Relaxed surfaces of TeAs3Y4 (Pm-3m)

Miller indices refer to the conventional cell with roughly a = 5.9 Å. A slab's termination, or an adsorbate's site, needn't be the most stable one. Unless it was free, the lattice is the bulk crystal's, which may come from another functional.

A (100) slab with AsTeY2 beyond the crystal's formula (As7Te3Y10), relaxed in r2SCAN:
20
Lattice="5.9095 0 0 0 5.9095 0 0 0 27.1189" pbc="T T F"
Te 0 0 7.255
As 2.955 2.955 7.686
Y 2.955 0 7.897
Y 0 2.955 7.897
Y 0 0 10.557
Y 2.955 2.955 10.642
As 2.955 0 10.651
As 0 2.955 10.651
Te 0 0 13.559
Y 2.955 0 13.559
Y 0 2.955 13.559
As 2.955 2.955 13.559
As 2.955 0 16.468
As 0 2.955 16.468
Y 2.955 2.955 16.477
Y 0 0 16.562
Y 2.955 0 19.222
Y 0 2.955 19.222
As 2.955 2.955 19.433
Te 0 0 19.864

A (100) slab with Te2Y2 beyond the crystal's formula (As12Te6Y18), relaxed in r2SCAN:
36
Lattice="5.9095 0 0 0 11.8189 0 0 0 27.1189" pbc="T T F"
Te 0 0.117 7.309
Te 0 5.793 7.309
As 2.955 8.864 7.645
Y 2.955 6.18 7.857
Y 0 8.864 7.875
Y 2.955 11.549 7.857
Y 0 0.086 10.5
Y 0 5.823 10.5
As 2.955 0.044 10.6
As 2.955 5.866 10.6
As 0 8.864 10.632
Y 2.955 8.864 10.631
As 0 2.955 10.654
Y 2.955 2.955 10.867
Y 0 8.864 13.529
As 2.955 8.864 13.487
Te 0 0 13.559
Y 2.955 0 13.559
Y 0 2.955 13.59
As 2.955 2.955 13.632
Te 0 5.909 13.559
Y 2.955 5.909 13.559
Y 2.955 8.864 16.252
As 0 2.955 16.487
Y 2.955 2.955 16.488
As 2.955 5.953 16.519
As 0 8.864 16.465
As 2.955 11.775 16.519
Y 0 5.996 16.619
Y 0 11.733 16.619
Y 0 2.955 19.244
Y 2.955 0.27 19.262
Y 2.955 5.639 19.262
As 2.955 2.955 19.474
Te 0 6.026 19.809
Te 0 11.702 19.809

A (100) slab with Te2Y4 beyond the crystal's formula (As12Te6Y20), relaxed in r2SCAN:
38
Lattice="8.3572 0 0 0 8.3572 0 0 0 27.1189" pbc="T T F"
Te 0 0 7.25
Te 4.179 4.179 7.25
As 0 4.179 7.727
Y 1.993 2.185 7.928
Y 6.364 2.185 7.928
Y 1.993 6.172 7.928
Y 6.364 6.172 7.928
Y 0 0 10.549
Y 4.179 4.179 10.549
Y 4.179 0 10.665
As 2.095 2.084 10.663
As 6.262 2.084 10.663
Y 0 4.179 10.706
As 2.095 6.273 10.663
As 6.262 6.273 10.663
Te 0 0 13.559
As 4.179 0 13.559
Y 2.088 2.091 13.559
Y 6.269 2.091 13.559
As 0 4.179 13.559
Te 4.179 4.179 13.559
Y 2.088 6.266 13.559
Y 6.269 6.266 13.559
Y 0 4.179 16.413
Y 4.179 0 16.454
As 2.095 2.084 16.456
As 6.262 2.084 16.456
As 2.095 6.273 16.456
As 6.262 6.273 16.456
Y 0 0 16.57
Y 4.179 4.179 16.57
Y 1.993 2.185 19.191
Y 6.364 2.185 19.191
Y 1.993 6.172 19.191
Y 6.364 6.172 19.191
As 0 4.179 19.392
Te 0 0 19.869
Te 4.179 4.179 19.869
